Relaxed surfaces of ZrNaSe2 (I41/amd)

Miller indices refer to the conventional cell with roughly a = 5.6 Å, c = 11.3 Å. A slab's termination, or an adsorbate's site, needn't be the most stable one. Unless it was free, the lattice is the bulk crystal's, which may come from another functional.

A (100) slab (8 Na, 16 Se and 8 Zr atoms), relaxed in r2SCAN:
32
Lattice="5.5306 0 0 0 11.347 0 0 0 23.2959" pbc="T T F"
Na 0 5.735 7.227
Na 2.765 8.449 7.227
Se 2.765 0.186 7.344
Se 0 2.651 7.344
Se 2.765 5.453 7.404
Se 0 8.731 7.404
Zr 2.765 2.861 7.891
Zr 0 11.322 7.891
Se 0 5.777 10.134
Se 2.765 8.407 10.134
Zr 2.765 5.566 10.173
Zr 0 8.618 10.173
Na 0 2.926 10.296
Na 2.765 11.258 10.296
Se 0 0.021 10.42
Se 2.765 2.816 10.42
Se 2.765 5.695 12.876
Se 0 8.489 12.876
Na 0 5.585 13
Na 2.765 8.599 13
Zr 2.765 2.944 13.123
Zr 0 11.24 13.123
Se 2.765 0.103 13.162
Se 0 2.733 13.162
Zr 2.765 5.649 15.405
Zr 0 8.535 15.405
Se 2.765 3.057 15.892
Se 0 11.127 15.892
Se 0 5.859 15.952
Se 2.765 8.325 15.952
Na 2.765 0.062 16.069
Na 0 2.775 16.069

A (101) slab (6 Na, 12 Se and 6 Zr atoms), relaxed in r2SCAN:
24
Lattice="5.5306 0 0 -2.7653 6.3115 0 0 0 28.6716" pbc="T T F"
Na 0 1.597 7.259
Se 2.765 1.506 7.447
Se 0 4.137 8.688
Zr 2.765 3.609 8.98
Se 0 0.055 9.747
Zr 2.765 0.401 9.945
Na 0 2.716 11.161
Se 2.765 2.693 11.354
Na 2.765 5.347 12.45
Se 0 5.303 12.499
Zr 2.765 1.41 13.618
Se 0 1.579 13.742
Se 2.765 3.902 14.93
Zr 0 4.071 15.053
Na 0 0.133 16.222
Se 2.765 0.178 16.173
Se 0 2.787 17.318
Na 2.765 2.765 17.51
Zr 0 5.079 18.727
Se 2.765 5.426 18.924
Zr 0 1.871 19.691
Se 2.765 1.343 19.984
Se 0 3.974 21.225
Na 2.765 3.884 21.413

A (001) slab (6 Na, 12 Se and 6 Zr atoms), relaxed in r2SCAN:
24
Lattice="5.5306 0 0 0 5.5306 0 0 0 29.3303" pbc="T T F"
Na 2.765 0 7.271
Se 0 0 7.42
Se 2.765 2.765 7.537
Zr 0 2.765 7.914
Na 0 0 10.341
Zr 2.765 2.765 10.264
Se 2.765 0 10.48
Se 0 2.765 10.473
Se 2.765 2.765 13.105
Se 0 0 13.302
Zr 2.765 0 13.294
Na 0 2.765 13.356
Zr 0 0 16.036
Se 2.765 0 16.028
Na 2.765 2.765 15.974
Se 0 2.765 16.225
Se 0 0 18.851
Se 2.765 2.765 18.857
Na 2.765 0 18.989
Zr 0 2.765 19.066
Zr 2.765 2.765 21.416
Se 0 2.765 21.793
Se 2.765 0 21.91
Na 0 0 22.06
